Relaxed structures: Immm CsO(011) on I-42d CuGaS2(101)

3 cells of CsO(011) on 2 of CuGaS2(101), with [11-1] along [010]; the film is strained by +0.3% and −1.8% in the plane and +1.7% along its normal. The learned potential PET-MAD placed the film on the substrate, for up to three pairs of terminations. DFT then relaxed up to 6 Å on each side of the interface, with the rest of the substrate held and the rest of the film rigid, and the same atoms of each slab alone.

The interface (24 Cs, 20 Cu, 20 Ga, 24 O and 40 S atoms), relaxed in r2SCAN+rVV10:
128
Lattice="5.3055 0 0 0 11.7306 0 0 0 56" pbc="T T F"
S 3.98 5.031 6.827
S 1.327 10.896 6.827
S 1.266 2.735 7.814
S 3.919 8.601 7.814
Ga 2.272 0.771 7.952
Ga 4.925 6.636 7.952
Ga 2.645 4.394 8.506
Ga 5.298 10.259 8.506
S 4.054 0.371 9.235
S 1.401 6.236 9.235
Cu 0.099 2.175 9.695
Cu 2.752 8.04 9.695
S 3.967 3.873 10.336
S 1.314 9.738 10.336
Cu 5.272 5.646 10.917
Cu 2.62 11.511 10.917
S 1.327 1.569 11.529
S 3.98 7.435 11.529
Ga 2.653 3.332 12.119
Ga 0 9.197 12.119
S 1.324 5.098 12.71
S 3.977 10.964 12.71
Ga 0 0.999 13.301
Ga 2.653 6.865 13.301
S 3.979 2.767 13.895
S 1.326 8.632 13.895
Cu 0 4.532 14.485
Cu 2.653 10.397 14.485
S 1.329 0.433 15.076
S 3.982 6.298 15.076
Cu 2.653 2.199 15.668
Cu 0 8.065 15.668
S 1.326 3.964 16.257
S 3.979 9.83 16.257
Ga 2.653 5.732 16.85
Ga 0 11.597 16.85
S 3.977 1.633 17.442
S 1.324 7.498 17.442
Ga 0 3.399 18.033
Ga 2.653 9.264 18.033
S 3.979 5.166 18.627
S 1.326 11.032 18.627
Cu 2.653 1.066 19.216
Cu 0 6.931 19.216
S 1.329 2.832 19.808
S 3.982 8.698 19.808
Cu 2.653 4.599 20.399
Cu 0 10.464 20.399
S 3.979 0.499 20.989
S 1.326 6.364 20.989
Ga 0 2.266 21.582
Ga 2.653 8.131 21.582
S 3.977 4.032 22.174
S 1.324 9.898 22.174
Ga 0 5.798 22.765
Ga 2.653 11.664 22.765
S 1.326 1.701 23.359
S 3.979 7.566 23.359
Cu 2.653 3.466 23.948
Cu 0 9.331 23.948
S 1.349 5.248 24.534
S 3.979 11.085 24.542
Cu 5.296 1.119 25.121
Cu 2.672 7.015 25.169
S 4.003 2.912 25.688
S 1.307 8.764 25.724
Ga 0.004 4.685 26.29
Ga 2.676 10.467 26.333
S 1.378 0.566 26.839
S 4.043 6.473 26.918
Ga 2.738 2.301 27.5
Ga 0.116 8.226 27.622
S 1.43 4.154 28.059
Cu 4.985 0.228 28.163
S 3.955 9.936 28.171
Cu 2.343 6.221 28.29
Cu 5.251 2.961 28.998
S 3.712 1.586 29.401
S 1.219 7.701 29.47
Cu 2.89 9.145 30.005
Cs 0.318 10.964 31.414
Cs 3.922 6.244 31.507
O 2.989 9.548 31.88
Cs 1.958 2.811 31.983
O 1.204 5.495 32.597
O 4.67 1.631 32.721
O 4.032 8.966 32.774
O 0.348 1.099 33.705
O 2.174 5.163 33.672
Cs 1.337 7.969 33.809
Cs 3.077 11.56 34.151
Cs 4.833 3.948 34.381
Cs 0.466 1.11 36.721
Cs 2.235 5.02 36.721
Cs 4.003 8.931 36.721
O 4.939 3.81 37.381
O 1.402 7.72 37.381
O 3.17 11.63 37.381
O 0.536 3.412 38.517
O 2.305 7.322 38.517
O 4.073 11.232 38.517
Cs 3.25 2.204 39.184
Cs 5.018 6.114 39.184
Cs 1.481 10.024 39.184
Cs 0.653 3.374 41.661
Cs 2.421 7.284 41.661
Cs 4.19 11.194 41.661
O 3.357 2.163 42.321
O 5.125 6.074 42.321
O 1.588 9.984 42.321
O 4.26 1.765 43.457
O 0.723 5.675 43.457
O 2.492 9.585 43.457
Cs 1.668 0.557 44.124
Cs 3.437 4.467 44.124
Cs 5.205 8.378 44.124
Cs 4.385 1.704 46.615
Cs 0.848 5.614 46.615
Cs 2.616 9.524 46.615
O 1.771 0.532 47.288
O 3.54 4.442 47.288
O 0.003 8.352 47.288
O 2.716 0.105 48.38
O 4.484 4.015 48.38
O 0.947 7.925 48.38
Cs 1.918 2.809 49.133
Cs 3.686 6.719 49.133
Cs 0.149 10.629 49.133

The strained slab of Immm CsO(011) alone (24 Cs and 24 O atoms), relaxed in r2SCAN+rVV10:
48
Lattice="5.3055 0 0 0 11.7306 0 0 0 30.72" pbc="T T F"
Cs 2.025 2.781 6.68
Cs 3.798 6.689 6.677
Cs 0.257 10.606 6.674
O 4.732 1.594 7.426
O 1.201 5.504 7.425
O 2.972 9.413 7.419
O 0.411 1.151 8.462
O 2.184 5.062 8.463
O 3.955 8.972 8.458
Cs 4.856 3.892 9.188
Cs 1.323 7.803 9.186
Cs 3.084 11.707 9.186
Cs 0.483 1.101 11.662
Cs 2.252 5.011 11.662
Cs 4.02 8.921 11.662
O 4.956 3.801 12.322
O 1.419 7.711 12.322
O 3.187 11.621 12.322
O 0.553 3.402 13.458
O 2.322 7.312 13.458
O 4.09 11.223 13.458
Cs 3.267 2.194 14.125
Cs 5.035 6.104 14.125
Cs 1.498 10.015 14.125
Cs 0.67 3.364 16.602
Cs 2.438 7.274 16.602
Cs 4.207 11.185 16.602
O 3.374 2.154 17.262
O 5.142 6.064 17.262
O 1.605 9.974 17.262
O 4.277 1.756 18.398
O 0.74 5.666 18.398
O 2.509 9.576 18.398
Cs 1.685 0.548 19.065
Cs 3.453 4.458 19.065
Cs 5.222 8.368 19.065
Cs 4.402 1.695 21.556
Cs 0.865 5.605 21.556
Cs 2.633 9.515 21.556
O 1.788 0.522 22.229
O 3.557 4.432 22.229
O 0.02 8.342 22.229
O 2.733 0.095 23.321
O 4.501 4.005 23.321
O 0.964 7.916 23.321
Cs 1.935 2.799 24.073
Cs 3.703 6.709 24.073
Cs 0.166 10.62 24.073

The interface (24 Cs, 20 Cu, 20 Ga, 24 O and 40 S atoms), relaxed in r2SCAN+rVV10:
128
Lattice="5.3055 0 0 0 11.7306 0 0 0 56" pbc="T T F"
S 3.659 1.563 6.65
S 1.006 7.428 6.65
Cu 5.232 0.267 7.205
Cu 2.58 6.132 7.205
Cu 5.001 2.854 7.857
Cu 2.348 8.719 7.857
S 4.074 4.95 8.156
S 1.421 10.816 8.156
Ga 2.738 0.956 8.608
Ga 0.085 6.821 8.608
S 1.361 2.685 9.313
S 4.013 8.55 9.313
Ga 2.645 4.486 9.902
Ga 5.298 10.351 9.902
S 3.971 0.38 10.487
S 1.318 6.245 10.487
Cu 0.001 2.138 11.064
Cu 2.654 8.004 11.064
S 3.982 3.899 11.664
S 1.329 9.764 11.664
Cu 0 5.665 12.255
Cu 2.653 11.53 12.255
S 1.326 1.565 12.844
S 3.979 7.43 12.844
Ga 2.653 3.332 13.438
Ga 0 9.197 13.438
S 1.324 5.098 14.03
S 3.977 10.964 14.03
Ga 0 0.999 14.621
Ga 2.653 6.865 14.621
S 3.979 2.767 15.215
S 1.326 8.632 15.215
Cu 0 4.532 15.804
Cu 2.653 10.397 15.804
S 1.329 0.433 16.395
S 3.982 6.298 16.395
Cu 2.653 2.199 16.987
Cu 0 8.065 16.987
S 1.326 3.964 17.576
S 3.979 9.83 17.576
Ga 2.653 5.732 18.17
Ga 0 11.597 18.17
S 3.977 1.633 18.762
S 1.324 7.498 18.762
Ga 0 3.399 19.353
Ga 2.653 9.264 19.353
S 3.979 5.166 19.947
S 1.326 11.032 19.947
Cu 2.653 1.066 20.536
Cu 0 6.931 20.536
S 1.329 2.832 21.127
S 3.982 8.698 21.127
Cu 2.653 4.599 21.719
Cu 0 10.464 21.719
S 3.979 0.499 22.308
S 1.326 6.364 22.308
Ga 0 2.266 22.902
Ga 2.653 8.131 22.902
S 3.977 4.032 23.493
S 1.324 9.898 23.493
Ga 0.033 5.777 24.095
Ga 2.66 11.662 24.083
S 1.346 1.714 24.669
S 4.004 7.537 24.656
Cu 2.65 3.5 25.296
Cu 5.302 9.309 25.365
S 1.351 5.285 25.91
S 3.984 11.127 25.851
Cu 0.065 1.094 26.463
Cu 2.866 7.01 26.589
S 4.075 2.906 26.977
S 1.476 8.753 27.022
Ga 0.019 4.745 27.717
Ga 2.693 10.6 27.708
Ga 4.688 8.418 27.896
S 1.282 0.533 28.314
Ga 2.325 2.479 28.276
S 3.962 6.332 28.502
S 1.28 4.006 29.437
S 4.049 9.982 29.376
Cs 0.118 0.803 31.762
Cs 1.785 8.567 31.755
Cs 3.716 4.759 31.871
O 2.857 2.005 32.645
O 1.069 5.902 32.746
O 4.589 9.817 32.704
O 3.8 2.411 33.693
O 0.236 10.243 33.725
O 2.018 6.348 33.767
Cs 2.895 11.415 34.343
Cs 1.161 3.562 34.358
Cs 4.662 7.513 34.397
Cs 3.839 2.458 36.862
Cs 2.07 6.368 36.862
Cs 0.302 10.278 36.862
O 1.237 3.668 37.522
O 4.774 7.578 37.522
O 3.006 11.489 37.522
O 3.909 0.156 38.658
O 2.141 4.067 38.658
O 0.372 7.977 38.658
Cs 1.317 1.364 39.325
Cs 4.854 5.274 39.325
Cs 3.086 9.185 39.325
Cs 4.026 0.194 41.802
Cs 2.257 4.105 41.802
Cs 0.488 8.015 41.802
O 1.424 1.405 42.462
O 4.961 5.315 42.462
O 3.192 9.225 42.462
O 2.327 1.803 43.598
O 0.559 5.713 43.598
O 4.096 9.623 43.598
Cs 5.041 3.011 44.265
Cs 3.272 6.921 44.265
Cs 1.504 10.831 44.265
Cs 2.452 1.864 46.756
Cs 0.683 5.774 46.756
Cs 4.22 9.684 46.756
O 5.144 3.037 47.429
O 3.376 6.947 47.429
O 1.607 10.857 47.429
O 0.783 3.463 48.521
O 4.32 7.373 48.521
O 2.552 11.284 48.521
Cs 5.291 0.759 49.274
Cs 3.522 4.67 49.274
Cs 1.754 8.58 49.274
